Relaxed structures from a DFT study of P substituting for Ru at the coincidence interface of RuAl(110) with Ti-terminated TiN(111)

They can include metastable forms and reference structures, such as a clean host or a free molecule. Learned potentials proposed many of the starting structures, and made any amorphous part.

A periodic cell (Al78N63PRu77Ti84), relaxed in r2SCAN with the first 68 atoms held:
303
Lattice="-2.9827 8.4365 0 -17.8964 -4.2182 0 0.049 0.2962 22.4024" pbc="T T T"
N -12.57 -0.913 18.349
N -15.535 -0.338 18.343
N -14.607 4.693 18.337
N -14.542 -3.151 18.364
N -17.485 -2.55 18.403
N -9.612 -1.518 18.416
N -18.515 0.248 18.357
N -7.617 0.705 18.439
N -10.617 1.309 18.4
N -13.598 1.882 18.378
N -16.556 2.457 18.387
N -19.497 3.048 18.406
N -8.658 3.514 18.415
N -11.647 4.104 18.364
N -3.623 5.074 18.389
N -6.622 5.694 18.447
N -4.571 7.875 18.431
N -4.587 0.071 18.464
N -2.596 2.283 18.455
N -5.631 2.909 18.454
N -9.627 6.313 18.472
Ti -12.896 -2.577 19.523
Ti -15.791 -1.997 19.533
Ti -11.995 2.434 19.497
Ti -0.883 2.808 19.515
Ti -14.958 3.036 19.514
Ti -12.997 5.222 19.54
Ti -4.922 6.165 19.546
Ti -7.98 -0.923 19.558
Ti -10.929 -0.317 19.562
Ti -13.887 0.222 19.587
Ti -2.849 0.608 19.623
Ti -16.855 0.752 19.596
Ti -5.904 1.201 19.615
Ti -8.972 1.828 19.593
Ti -3.946 3.429 19.582
Ti -17.883 3.623 19.553
Ti -7.011 4.033 19.61
Ti -10.038 4.619 19.611
Ti -1.94 5.539 19.564
Ti -7.95 6.827 19.589
Ti -2.895 8.449 19.572
Ru -15.34 4.634 21.64
Ru -18.453 4.808 21.649
Ru -12.335 0.42 21.672
Ru -9.36 0.365 21.673
Ru -15.378 0.53 21.69
Ru -18.414 0.641 21.697
Ru -0.652 0.641 21.748
Ru -12.19 4.625 21.726
Ru -3.452 4.836 21.716
Ru -6.486 0.363 21.788
Ru -9.165 4.659 21.817
Ru -6.302 4.822 21.774
Al -10.859 -1.746 21.929
Al -13.932 -1.593 21.899
Al -17.003 -1.483 21.92
Ru -3.638 0.549 21.852
Al -13.752 2.548 21.922
Al -10.732 2.527 21.921
Al -16.845 2.63 21.941
Al -7.798 2.546 21.99
Al -4.996 2.647 22.024
Al -2.088 2.718 21.974
Al -19.919 2.755 21.967
Al -10.791 6.669 22.092
Al -4.99 6.977 22.1
Al -7.888 6.814 22.215
Al -16.959 -3.953 1.533
Ru -15.451 -1.882 1.529
Ru -12.426 -1.942 1.524
Al -10.914 0.15 1.498
Al -16.965 0.249 1.471
Al -13.9 0.188 1.478
Ru -15.402 2.312 1.54
Al -16.916 4.433 1.498
Al -13.888 4.378 1.522
Al -2.037 4.483 1.542
Ru -9.43 -1.973 1.605
Ru -18.451 -1.845 1.583
Al -7.943 0.167 1.573
Al -2.051 0.265 1.622
Ru -12.386 2.274 1.554
Ru -9.416 2.276 1.6
Ru -6.462 2.309 1.645
Ru -18.432 2.364 1.559
Ru -3.512 2.353 1.633
Al -10.892 4.363 1.615
Al -4.968 4.45 1.622
Ru -3.512 6.597 1.639
Al -5.014 0.215 1.676
Al -7.906 4.401 1.668
Ru -9.439 6.487 1.735
Ru -6.462 6.562 1.74
Ru -15.48 0.208 3.528
Al -13.928 -1.909 3.64
Ru -18.43 0.224 3.641
Ru -12.421 0.189 3.608
Ru -9.406 0.183 3.618
Ru -18.412 4.44 3.632
Ru -15.413 4.436 3.646
Al -16.941 -1.903 3.672
Al -10.935 -1.925 3.695
Ru -6.472 0.193 3.741
Ru -0.523 0.223 3.691
Al -19.898 2.335 3.724
Al -16.924 2.34 3.667
Al -13.925 2.308 3.664
Al -10.931 2.296 3.715
Al -2.014 2.327 3.742
Ru -12.435 4.376 3.704
Ru -9.441 4.399 3.741
Ru -3.489 4.441 3.713
Ru -3.497 0.216 3.757
Al -7.947 2.311 3.765
Al -4.98 2.318 3.78
Ru -6.451 4.425 3.753
Al -10.956 6.497 3.787
Al -7.958 6.525 3.838
Al -4.969 6.543 3.81
Al -14.089 0.194 5.483
Al -10.81 0.205 5.591
Al -16.926 0.196 5.693
Al -16.905 4.428 5.734
Ru -18.403 -1.926 5.819
Ru -15.429 -1.925 5.752
Al -7.954 0.209 5.81
Al -1.988 0.194 5.842
Ru -18.406 2.297 5.807
Ru -15.433 2.317 5.782
Al -19.893 4.405 5.764
Al -13.935 4.423 5.775
Al -10.972 4.407 5.817
Al -1.99 4.404 5.8
Ru -9.462 -1.896 5.864
Ru -12.438 -1.772 5.859
Al -4.986 0.203 5.877
Ru -12.458 2.167 5.891
Ru -9.457 2.319 5.86
Ru -6.466 2.319 5.893
Ru -3.485 2.3 5.88
Al -7.963 4.427 5.853
Al -4.97 4.415 5.861
Ru -9.464 6.534 5.9
Ru -6.464 6.53 5.909
Ru -3.473 6.513 5.87
P -12.544 0.193 7.379
Al -13.98 -2.011 7.834
Ru -15.332 0.176 7.751
Al -16.857 -1.967 7.889
Al -10.899 -1.951 7.945
Ru -18.345 0.138 7.879
Ru -0.463 0.141 7.931
Ru -9.516 0.251 7.89
Al -16.915 2.281 7.894
Al -14.033 2.429 7.898
Al -10.945 2.424 7.928
Ru -18.402 4.354 7.873
Ru -12.459 4.417 7.945
Ru -15.442 4.471 7.896
Ru -6.506 0.238 7.993
Ru -3.464 0.187 7.988
Al -19.862 2.234 7.974
Al -4.978 2.302 8.025
Al -1.944 2.257 7.981
Al -7.998 2.363 8.009
Ru -6.489 4.434 7.978
Ru -3.458 4.372 7.96
Ru -9.485 4.483 7.957
Al -4.954 6.494 8.011
Al -10.977 6.571 8.008
Al -7.976 6.566 8.024
Al -13.874 0.247 9.669
Al -16.803 0.064 9.807
Al -11.101 0.352 9.781
Al -19.747 4.314 9.95
Al -16.88 4.349 9.894
Al -1.909 4.279 9.945
Ru -15.193 -1.934 10.04
Al -1.848 0.087 10
Al -4.93 0.2 10.018
Al -8.026 0.343 9.984
Al -5.002 4.405 9.978
Al -14.042 4.493 9.954
Al -11.071 4.54 10.006
Al -8.096 4.481 10.004
Ru -15.488 2.213 10.122
Ru -18.188 -2.033 10.169
Ru -12.414 -1.77 10.157
Ru -9.528 -1.76 10.227
Ru -18.373 2.187 10.196
Ru -12.633 2.4 10.159
Ru -9.68 2.38 10.168
Ru -3.422 6.39 10.223
Ru -6.465 6.51 10.231
Ru -9.511 6.626 10.248
Ru -3.386 2.235 10.27
Ru -6.514 2.396 10.274
Ti -12.918 -2.588 12.277
Ti -16.001 -1.985 12.291
Ti -13.889 0.232 12.316
Ti -11.807 2.449 12.324
Ti -1.04 2.824 12.342
Ti -14.831 3.029 12.319
Ti -17.89 3.627 12.344
Ti -12.863 5.246 12.343
Ti -1.998 5.736 12.347
Ti -4.98 6.303 12.321
Ti -7.945 6.834 12.334
Ti -7.913 -1.058 12.361
Ti -10.862 -0.436 12.351
Ti -3.061 0.617 12.383
Ti -16.915 0.889 12.365
Ti -5.954 1.202 12.395
Ti -8.837 1.842 12.373
Ti -3.95 3.433 12.364
Ti -6.875 4.025 12.408
Ti -9.84 4.626 12.43
Ti -3.057 8.467 12.403
N -14.256 -1.456 13.441
N -12.211 0.746 13.443
N -16.256 -3.66 13.459
N -11.23 -2.073 13.478
N -17.263 -0.819 13.482
N -9.236 0.146 13.498
N -1.368 1.17 13.514
N -15.212 1.359 13.468
N -18.213 1.98 13.527
N -13.182 3.549 13.501
N -2.337 4.008 13.508
N -16.208 4.152 13.466
N -5.277 4.599 13.531
N -8.234 5.177 13.542
N -11.214 5.753 13.522
N -6.281 -0.465 13.568
N -4.308 1.771 13.553
N -7.227 2.366 13.58
N -10.185 2.958 13.556
N -3.32 6.808 13.56
N -6.3 7.394 13.575
Ti -14.585 -3.132 14.641
Ti -17.561 -2.521 14.686
Ti -9.569 -1.535 14.704
Ti -12.572 -0.927 14.666
Ti -15.571 -0.318 14.667
Ti -18.565 0.3 14.7
Ti -7.612 0.681 14.745
Ti -10.563 1.281 14.693
Ti -13.543 1.865 14.658
Ti -2.641 2.297 14.723
Ti -16.532 2.485 14.679
Ti -19.523 3.117 14.708
Ti -11.564 4.1 14.733
Ti -14.569 4.704 14.68
Ti -3.638 5.134 14.718
Ti -6.612 5.711 14.729
Ti -9.575 6.299 14.737
Ti -4.631 7.932 14.749
Ti -4.641 0.086 14.772
Ti -5.602 2.895 14.762
Ti -8.567 3.502 14.769
N -12.906 -2.601 15.908
N -15.881 -2.004 15.92
N -10.921 -0.388 15.934
N -13.901 0.207 15.908
N -16.878 0.806 15.927
N -11.912 2.416 15.935
N -14.895 3.015 15.917
N -17.872 3.626 15.931
N -12.908 5.239 15.938
N -7.931 -0.986 15.983
N -2.97 0.624 15.994
N -5.946 1.226 16.009
N -8.927 1.823 15.98
N -0.975 2.823 15.955
N -3.961 3.431 15.984
N -6.94 4.044 16.002
N -9.924 4.644 15.984
N -1.968 5.637 15.957
N -4.955 6.25 15.989
N -7.933 6.851 16.008
N -2.962 8.452 15.96
Ti -14.211 -1.466 17.143
Ti -11.24 -2.057 17.17
Ti -17.204 -0.875 17.167
Ti -6.281 -0.449 17.242
Ti -9.28 0.165 17.216
Ti -12.26 0.76 17.183
Ti -1.29 1.141 17.228
Ti -15.221 1.346 17.189
Ti -18.197 1.922 17.198
Ti -7.27 2.356 17.242
Ti -10.271 2.963 17.191
Ti -13.265 3.558 17.151
Ti -2.312 3.941 17.208
Ti -16.231 4.163 17.156
Ti -5.303 4.565 17.238
Ti -19.193 4.76 17.194
Ti -11.269 5.782 17.225
Ti -3.269 6.755 17.214
Ti -6.264 7.378 17.248
Ti -4.266 1.754 17.272
Ti -8.296 5.194 17.26

A periodic cell (Al78N63PRu77Ti84), relaxed in r2SCAN with the first 68 atoms held:
303
Lattice="-2.9827 8.4365 0 -17.8964 -4.2182 0 0.049 0.2962 22.4024" pbc="T T T"
N -12.57 -0.913 18.349
N -15.535 -0.338 18.343
N -14.607 4.693 18.337
N -14.542 -3.151 18.364
N -17.485 -2.55 18.403
N -9.612 -1.518 18.416
N -18.515 0.248 18.357
N -7.617 0.705 18.439
N -10.617 1.309 18.4
N -13.598 1.882 18.378
N -16.556 2.457 18.387
N -19.497 3.048 18.406
N -8.658 3.514 18.415
N -11.647 4.104 18.364
N -3.623 5.074 18.389
N -6.622 5.694 18.447
N -4.571 7.875 18.431
N -4.587 0.071 18.464
N -2.596 2.283 18.455
N -5.631 2.909 18.454
N -9.627 6.313 18.472
Ti -12.896 -2.577 19.523
Ti -15.791 -1.997 19.533
Ti -11.995 2.434 19.497
Ti -0.883 2.808 19.515
Ti -14.958 3.036 19.514
Ti -12.997 5.222 19.54
Ti -4.922 6.165 19.546
Ti -7.98 -0.923 19.558
Ti -10.929 -0.317 19.562
Ti -13.887 0.222 19.587
Ti -2.849 0.608 19.623
Ti -16.855 0.752 19.596
Ti -5.904 1.201 19.615
Ti -8.972 1.828 19.593
Ti -3.946 3.429 19.582
Ti -17.883 3.623 19.553
Ti -7.011 4.033 19.61
Ti -10.038 4.619 19.611
Ti -1.94 5.539 19.564
Ti -7.95 6.827 19.589
Ti -2.895 8.449 19.572
Ru -15.34 4.634 21.64
Ru -18.453 4.808 21.649
Ru -12.335 0.42 21.672
Ru -9.36 0.365 21.673
Ru -15.378 0.53 21.69
Ru -18.414 0.641 21.697
Ru -0.652 0.641 21.748
Ru -12.19 4.625 21.726
Ru -3.452 4.836 21.716
Ru -6.486 0.363 21.788
Ru -9.165 4.659 21.817
Ru -6.302 4.822 21.774
Al -10.859 -1.746 21.929
Al -13.932 -1.593 21.899
Al -17.003 -1.483 21.92
Ru -3.638 0.549 21.852
Al -13.752 2.548 21.922
Al -10.732 2.527 21.921
Al -16.845 2.63 21.941
Al -7.798 2.546 21.99
Al -4.996 2.647 22.024
Al -2.088 2.718 21.974
Al -19.919 2.755 21.967
Al -10.791 6.669 22.092
Al -4.99 6.977 22.1
Al -7.888 6.814 22.215
Ru -12.423 -1.966 1.522
Ru -15.447 -1.908 1.531
Al -10.904 0.129 1.508
Al -16.935 0.221 1.507
Al -13.906 0.162 1.492
Ru -12.382 2.243 1.55
Ru -15.4 2.278 1.537
Al -16.916 4.409 1.487
Al -13.885 4.353 1.505
Al -19.936 4.458 1.536
Al -2.027 4.459 1.545
Ru -9.427 -1.994 1.598
Ru -18.441 -1.869 1.588
Al -7.954 0.145 1.604
Al -2.042 0.242 1.626
Ru -9.411 2.248 1.592
Ru -18.424 2.334 1.563
Ru -6.458 2.279 1.641
Ru -3.504 2.327 1.631
Al -10.882 4.338 1.599
Al -4.964 4.425 1.627
Ru -3.506 6.571 1.639
Al -5.012 0.19 1.678
Al -7.898 4.377 1.663
Ru -9.436 6.462 1.731
Ru -6.457 6.537 1.74
Al -13.923 -1.962 3.637
Ru -15.424 0.15 3.604
Ru -12.416 0.136 3.61
Al -13.925 2.25 3.638
Ru -18.4 4.383 3.634
Ru -15.412 4.363 3.615
Al -10.929 -1.974 3.679
Al -16.919 -1.946 3.679
Ru -9.439 0.133 3.673
Ru -18.414 0.173 3.651
Ru -6.466 0.151 3.746
Ru -0.507 0.179 3.698
Al -10.917 2.247 3.691
Al -19.888 2.284 3.726
Al -16.909 2.266 3.664
Al -7.948 2.257 3.743
Al -2.003 2.281 3.744
Ru -12.423 4.35 3.665
Ru -9.433 4.36 3.732
Ru -3.476 4.399 3.712
Ru -3.485 0.172 3.756
Al -4.962 2.278 3.763
Ru -6.451 4.383 3.754
Al -10.944 6.466 3.774
Al -7.952 6.483 3.84
Al -4.96 6.498 3.812
Ru -12.426 -1.981 5.748
Al -16.915 0.117 5.712
Al -13.925 0.116 5.668
Al -10.927 0.139 5.738
Ru -12.466 2.235 5.737
Al -16.894 4.334 5.734
Al -13.928 4.35 5.745
Ru -18.386 -1.995 5.827
Ru -15.408 -2.001 5.755
Ru -9.44 -1.959 5.835
Al -7.954 0.147 5.824
Al -1.98 0.131 5.846
Ru -18.389 2.223 5.809
Ru -15.418 2.223 5.767
Ru -9.44 2.246 5.822
Al -19.87 4.338 5.776
Al -1.981 4.34 5.805
Al -10.943 4.355 5.807
Al -4.969 0.136 5.874
Ru -3.472 2.24 5.881
Ru -6.44 2.257 5.851
Al -7.971 4.361 5.865
Al -4.956 4.36 5.851
Ru -9.46 6.468 5.904
Ru -6.457 6.467 5.909
Ru -3.456 6.454 5.872
Al -11.05 2.274 7.746
Al -13.886 -2.042 7.817
Al -10.931 -2.032 7.83
Ru -15.402 0.065 7.775
Ru -12.403 0.105 7.83
Al -16.845 -2.063 7.903
Ru -18.356 0.05 7.897
Ru -0.446 0.066 7.933
Al -16.891 2.175 7.906
Al -13.947 2.212 7.862
Al -7.909 2.27 7.89
Ru -18.362 4.275 7.882
Ru -15.405 4.304 7.874
Ru -12.456 4.338 7.919
Ru -3.459 0.113 7.993
Ru -9.499 0.233 8.022
Ru -6.485 0.15 7.988
Al -19.839 2.161 7.98
Al -4.972 2.231 8.013
Al -1.947 2.178 7.99
Ru -9.509 4.284 8.047
Ru -3.456 4.306 7.958
Ru -6.473 4.366 7.966
Al -4.943 6.429 8.008
Al -10.965 6.482 7.992
Al -7.986 6.458 8.019
Al -13.978 0.04 9.719
P -11.084 -0.004 9.702
Al -16.806 -0.059 9.85
Al -16.805 4.228 9.899
Al -13.965 4.319 9.919
Ru -12.345 -1.937 10.039
Al -1.844 0.018 10
Al -4.943 0.125 10.025
Al -7.884 0.228 10.02
Al -9.691 2.283 9.998
Al -19.734 4.195 9.954
Al -1.921 4.209 9.954
Al -5.006 4.35 9.98
Al -7.995 4.45 9.998
Al -11.192 4.48 10.026
Ru -15.191 -2.118 10.078
Ru -12.441 2.034 10.076
Ru -15.423 2.101 10.147
Ru -18.203 -2.137 10.19
Ru -9.507 -1.776 10.179
Ru -18.325 2.076 10.206
Ru -6.532 2.332 10.234
Ru -3.41 6.321 10.221
Ru -6.453 6.468 10.227
Ru -3.413 2.177 10.274
Ru -9.505 6.469 10.265
Ti -10.904 -0.342 12.236
Ti -12.975 -2.549 12.302
Ti -16.008 -1.968 12.295
Ti -13.931 0.275 12.329
Ti -11.804 2.503 12.331
Ti -1.029 2.842 12.346
Ti -14.863 3.06 12.318
Ti -12.896 5.295 12.332
Ti -2 5.752 12.34
Ti -4.977 6.311 12.322
Ti -7.946 6.848 12.341
Ti -7.926 -1.032 12.382
Ti -3.053 0.622 12.374
Ti -16.925 0.925 12.368
Ti -5.931 1.232 12.394
Ti -3.94 3.45 12.37
Ti -17.924 3.661 12.351
Ti -6.872 4.057 12.427
Ti -9.845 4.669 12.409
Ti -3.068 8.485 12.402
Ti -8.807 1.857 12.469
N -11.256 -2.022 13.445
N -12.228 0.781 13.434
N -16.227 4.184 13.449
N -16.273 -3.637 13.472
N -14.279 -1.414 13.451
N -17.271 -0.794 13.49
N -9.25 0.17 13.486
N -1.369 1.186 13.518
N -15.226 1.394 13.482
N -18.224 2.003 13.535
N -10.184 2.988 13.538
N -13.194 3.577 13.477
N -2.332 4.022 13.509
N -5.271 4.61 13.539
N -11.228 5.776 13.515
N -6.281 -0.446 13.561
N -4.297 1.785 13.559
N -7.216 2.387 13.578
N -8.235 5.194 13.552
N -3.324 6.821 13.561
N -6.3 7.404 13.576
Ti -14.59 -3.11 14.646
Ti -17.566 -2.503 14.69
Ti -9.597 -1.496 14.683
Ti -12.573 -0.905 14.656
Ti -15.58 -0.3 14.674
Ti -18.57 0.322 14.705
Ti -10.573 1.296 14.681
Ti -13.556 1.899 14.655
Ti -2.641 2.307 14.728
Ti -16.541 2.521 14.68
Ti -19.532 3.132 14.714
Ti -11.563 4.115 14.721
Ti -14.58 4.729 14.663
Ti -3.637 5.142 14.718
Ti -6.608 5.723 14.738
Ti -9.579 6.318 14.739
Ti -4.643 0.096 14.77
Ti -7.604 0.696 14.757
Ti -5.613 2.905 14.765
Ti -8.58 3.515 14.777
Ti -4.635 7.944 14.752
N -12.909 -2.582 15.903
N -15.886 -1.988 15.926
N -10.927 -0.372 15.924
N -13.905 0.224 15.907
N -16.883 0.822 15.93
N -11.917 2.432 15.931
N -14.896 3.036 15.913
N -17.879 3.64 15.934
N -12.916 5.256 15.926
N -7.941 -0.979 15.979
N -2.97 0.632 15.996
N -5.947 1.232 16.012
N -8.933 1.833 15.981
N -0.978 2.834 15.958
N -3.961 3.44 15.986
N -6.942 4.052 16.007
N -9.93 4.655 15.985
N -1.971 5.648 15.961
N -4.955 6.257 15.991
N -7.935 6.858 16.008
N -2.967 8.463 15.963
Ti -14.215 -1.457 17.147
Ti -11.244 -2.05 17.163
Ti -17.207 -0.871 17.17
Ti -6.284 -0.445 17.243
Ti -9.283 0.169 17.212
Ti -12.262 0.765 17.175
Ti -1.29 1.144 17.231
Ti -15.222 1.354 17.189
Ti -18.198 1.926 17.201
Ti -7.271 2.361 17.248
Ti -10.276 2.971 17.195
Ti -13.27 3.566 17.151
Ti -2.311 3.945 17.211
Ti -16.23 4.17 17.153
Ti -5.301 4.569 17.242
Ti -19.193 4.766 17.195
Ti -11.272 5.787 17.222
Ti -3.27 6.758 17.213
Ti -6.266 7.382 17.25
Ti -4.267 1.757 17.271
Ti -8.297 5.197 17.258

A periodic cell (Al78N63Ru78Ti84), relaxed in r2SCAN with the first 68 atoms held:
303
Lattice="-2.9827 8.4365 0 -17.8964 -4.2182 0 0.049 0.2962 22.4024" pbc="T T T"
N -12.57 -0.913 18.349
N -15.535 -0.338 18.343
N -14.607 4.693 18.337
N -14.542 -3.151 18.364
N -17.485 -2.55 18.403
N -9.612 -1.518 18.416
N -18.515 0.248 18.357
N -7.617 0.705 18.439
N -10.617 1.309 18.4
N -13.598 1.882 18.378
N -16.556 2.457 18.387
N -19.497 3.048 18.406
N -8.658 3.514 18.415
N -11.647 4.104 18.364
N -3.623 5.074 18.389
N -6.622 5.694 18.447
N -4.571 7.875 18.431
N -4.587 0.071 18.464
N -2.596 2.283 18.455
N -5.631 2.909 18.454
N -9.627 6.313 18.472
Ti -12.896 -2.577 19.523
Ti -15.791 -1.997 19.533
Ti -11.995 2.434 19.497
Ti -0.883 2.808 19.515
Ti -14.958 3.036 19.514
Ti -12.997 5.222 19.54
Ti -4.922 6.165 19.546
Ti -7.98 -0.923 19.558
Ti -10.929 -0.317 19.562
Ti -13.887 0.222 19.587
Ti -2.849 0.608 19.623
Ti -16.855 0.752 19.596
Ti -5.904 1.201 19.615
Ti -8.972 1.828 19.593
Ti -3.946 3.429 19.582
Ti -17.883 3.623 19.553
Ti -7.011 4.033 19.61
Ti -10.038 4.619 19.611
Ti -1.94 5.539 19.564
Ti -7.95 6.827 19.589
Ti -2.895 8.449 19.572
Ru -15.34 4.634 21.64
Ru -18.453 4.808 21.649
Ru -12.335 0.42 21.672
Ru -9.36 0.365 21.673
Ru -15.378 0.53 21.69
Ru -18.414 0.641 21.697
Ru -0.652 0.641 21.748
Ru -12.19 4.625 21.726
Ru -3.452 4.836 21.716
Ru -6.486 0.363 21.788
Ru -9.165 4.659 21.817
Ru -6.302 4.822 21.774
Al -10.859 -1.746 21.929
Al -13.932 -1.593 21.899
Al -17.003 -1.483 21.92
Ru -3.638 0.549 21.852
Al -13.752 2.548 21.922
Al -10.732 2.527 21.921
Al -16.845 2.63 21.941
Al -7.798 2.546 21.99
Al -4.996 2.647 22.024
Al -2.088 2.718 21.974
Al -19.919 2.755 21.967
Al -10.791 6.669 22.092
Al -4.99 6.977 22.1
Al -7.888 6.814 22.215
Al -16.95 -3.945 1.533
Ru -15.443 -1.873 1.532
Ru -12.42 -1.929 1.526
Al -13.904 0.193 1.494
Al -10.904 0.162 1.512
Al -16.93 0.252 1.508
Ru -15.395 2.314 1.539
Al -16.911 4.442 1.488
Al -13.884 4.386 1.508
Al -2.025 4.491 1.54
Ru -9.427 -1.956 1.602
Ru -18.439 -1.834 1.586
Al -7.957 0.179 1.607
Al -2.041 0.274 1.622
Ru -12.382 2.278 1.553
Ru -9.414 2.284 1.596
Ru -6.462 2.316 1.642
Ru -18.422 2.37 1.558
Ru -3.505 2.362 1.626
Al -10.883 4.372 1.604
Al -4.964 4.458 1.621
Ru -3.505 6.607 1.636
Al -5.014 0.224 1.676
Al -7.903 4.41 1.667
Ru -9.438 6.499 1.733
Ru -6.458 6.573 1.74
Al -13.918 -1.888 3.644
Ru -18.411 0.237 3.645
Ru -15.414 0.223 3.609
Ru -12.414 0.209 3.618
Ru -15.409 4.437 3.621
Ru -18.396 4.453 3.632
Al -16.911 -1.875 3.677
Al -10.93 -1.901 3.688
Ru -9.442 0.204 3.68
Ru -6.469 0.216 3.746
Ru -3.484 0.234 3.749
Ru -0.503 0.246 3.693
Al -16.912 2.337 3.655
Al -13.916 2.324 3.651
Al -10.919 2.318 3.702
Al -2.002 2.344 3.738
Al -19.885 2.352 3.718
Ru -12.422 4.422 3.675
Ru -9.438 4.424 3.742
Ru -3.474 4.462 3.703
Al -7.954 2.323 3.753
Al -4.957 2.339 3.753
Ru -6.45 4.445 3.751
Al -10.948 6.536 3.784
Al -7.954 6.548 3.838
Al -4.955 6.564 3.805
Al -16.91 0.217 5.707
Al -13.915 0.232 5.688
Al -16.897 4.446 5.736
Ru -18.382 -1.901 5.816
Ru -15.4 -1.89 5.759
Ru -12.42 -1.864 5.77
Ru -9.445 -1.852 5.849
Al -10.931 0.242 5.753
Al -7.952 0.243 5.832
Al -1.975 0.219 5.834
Ru -18.39 2.322 5.801
Ru -15.43 2.338 5.755
Ru -9.451 2.343 5.846
Ru -6.428 2.346 5.84
Ru -12.45 2.351 5.764
Al -19.863 4.439 5.769
Al -1.981 4.429 5.791
Al -13.924 4.462 5.756
Al -10.951 4.459 5.831
Al -4.943 4.45 5.841
Al -4.968 0.221 5.871
Ru -3.471 2.325 5.875
Al -7.968 4.45 5.861
Ru -3.45 6.546 5.863
Ru -9.457 6.557 5.904
Ru -6.45 6.555 5.9
Al -13.873 -1.88 7.834
Ru -15.404 0.204 7.78
Ru -12.405 0.281 7.843
Al -13.986 2.358 7.812
Al -11.05 2.398 7.849
Al -16.842 -1.932 7.888
Al -10.937 -1.839 7.9
Ru -18.362 0.168 7.874
Ru -0.442 0.18 7.921
Al -16.91 2.316 7.888
Al -7.882 2.372 7.86
Ru -18.364 4.417 7.882
Ru -15.416 4.459 7.876
Ru -12.474 4.488 7.944
Ru -6.452 4.473 7.948
Ru -3.446 0.218 7.981
Ru -9.5 0.32 7.98
Ru -6.482 0.252 7.993
Al -19.843 2.284 7.97
Al -4.967 2.331 8.014
Al -1.938 2.287 7.976
Ru -3.446 4.404 7.954
Al -4.927 6.534 7.999
Al -10.97 6.6 7.994
Al -7.967 6.58 8.001
Ru -9.484 4.41 8.06
Al -13.943 0.257 9.715
Al -16.83 0.098 9.811
Al -1.905 4.312 9.947
Al -19.74 4.352 9.942
Al -16.84 4.418 9.893
Al -14.072 4.585 9.949
Al -1.818 0.142 9.992
Al -4.922 0.228 10.013
Al -7.958 0.33 10.021
Al -9.481 2.608 10.01
Al -4.988 4.438 9.971
Al -11.179 4.643 10.03
Al -7.919 4.661 9.979
Ru -15.193 -1.917 10.07
Ru -12.337 -1.669 10.115
Ru -10.992 0.579 10.114
Ru -15.514 2.25 10.136
Ru -12.705 2.454 10.055
Ru -18.182 -1.994 10.164
Ru -9.517 -1.693 10.19
Ru -18.368 2.234 10.197
Ru -6.574 2.437 10.236
Ru -3.408 6.426 10.221
Ru -9.484 6.628 10.24
Ru -6.412 6.592 10.218
Ru -3.389 2.265 10.261
Ti -12.938 -2.583 12.288
Ti -16.005 -1.986 12.294
Ti -10.887 -0.438 12.324
Ti -13.889 0.222 12.338
Ti -11.79 2.417 12.275
Ti -1.048 2.825 12.345
Ti -14.827 3.028 12.304
Ti -17.891 3.63 12.333
Ti -12.876 5.223 12.334
Ti -4.978 6.307 12.325
Ti -7.95 6.838 12.328
Ti -7.926 -1.081 12.356
Ti -3.068 0.616 12.378
Ti -16.918 0.889 12.367
Ti -5.975 1.194 12.375
Ti -8.86 1.771 12.428
Ti -3.957 3.436 12.364
Ti -6.897 4.014 12.401
Ti -9.84 4.615 12.421
Ti -2.001 5.737 12.352
Ti -3.056 8.467 12.403
N -11.243 -2.103 13.488
N -14.264 -1.458 13.453
N -17.269 -0.82 13.486
N -9.249 0.112 13.518
N -12.217 0.735 13.463
N -1.373 1.169 13.511
N -15.218 1.361 13.467
N -4.322 1.768 13.543
N -18.216 1.981 13.525
N -10.198 2.938 13.524
N -13.181 3.535 13.495
N -2.343 4.008 13.508
N -16.207 4.148 13.461
N -5.289 4.596 13.525
N -19.242 4.773 13.461
N -8.237 5.172 13.539
N -11.222 5.732 13.513
N -6.288 -0.471 13.561
N -7.246 2.35 13.56
N -3.323 6.807 13.56
N -6.304 7.393 13.571
Ti -14.59 -3.132 14.642
Ti -17.567 -2.522 14.687
Ti -9.576 -1.55 14.7
Ti -12.576 -0.949 14.677
Ti -15.574 -0.322 14.671
Ti -18.572 0.3 14.701
Ti -7.611 0.671 14.749
Ti -10.579 1.269 14.698
Ti -13.55 1.865 14.661
Ti -2.648 2.296 14.72
Ti -16.536 2.485 14.677
Ti -5.622 2.886 14.749
Ti -19.527 3.115 14.708
Ti -11.555 4.075 14.714
Ti -14.575 4.689 14.682
Ti -3.642 5.131 14.718
Ti -6.618 5.706 14.724
Ti -9.582 6.29 14.731
Ti -4.635 7.933 14.747
Ti -4.644 0.084 14.766
Ti -8.582 3.486 14.761
N -12.908 -2.608 15.909
N -15.885 -2.006 15.923
N -10.922 -0.396 15.936
N -13.903 0.204 15.909
N -16.882 0.806 15.927
N -11.915 2.411 15.935
N -14.896 3.008 15.917
N -17.875 3.624 15.931
N -12.91 5.229 15.934
N -7.935 -0.996 15.982
N -2.975 0.623 15.991
N -5.951 1.223 16.006
N -8.931 1.817 15.98
N -0.98 2.822 15.954
N -3.97 3.429 15.979
N -6.947 4.039 15.998
N -9.927 4.637 15.982
N -1.973 5.636 15.958
N -4.96 6.248 15.987
N -7.937 6.848 16.003
N -2.966 8.451 15.96
Ti -14.216 -1.468 17.147
Ti -11.242 -2.056 17.173
Ti -17.206 -0.876 17.167
Ti -6.283 -0.453 17.239
Ti -9.281 0.161 17.214
Ti -12.261 0.758 17.182
Ti -1.293 1.14 17.227
Ti -15.222 1.347 17.191
Ti -18.199 1.921 17.199
Ti -7.272 2.356 17.243
Ti -10.273 2.963 17.194
Ti -13.266 3.555 17.152
Ti -2.314 3.94 17.208
Ti -16.231 4.161 17.153
Ti -5.304 4.564 17.237
Ti -19.195 4.758 17.195
Ti -11.269 5.778 17.225
Ti -3.271 6.754 17.211
Ti -6.265 7.377 17.248
Ti -4.269 1.753 17.269
Ti -8.296 5.191 17.256
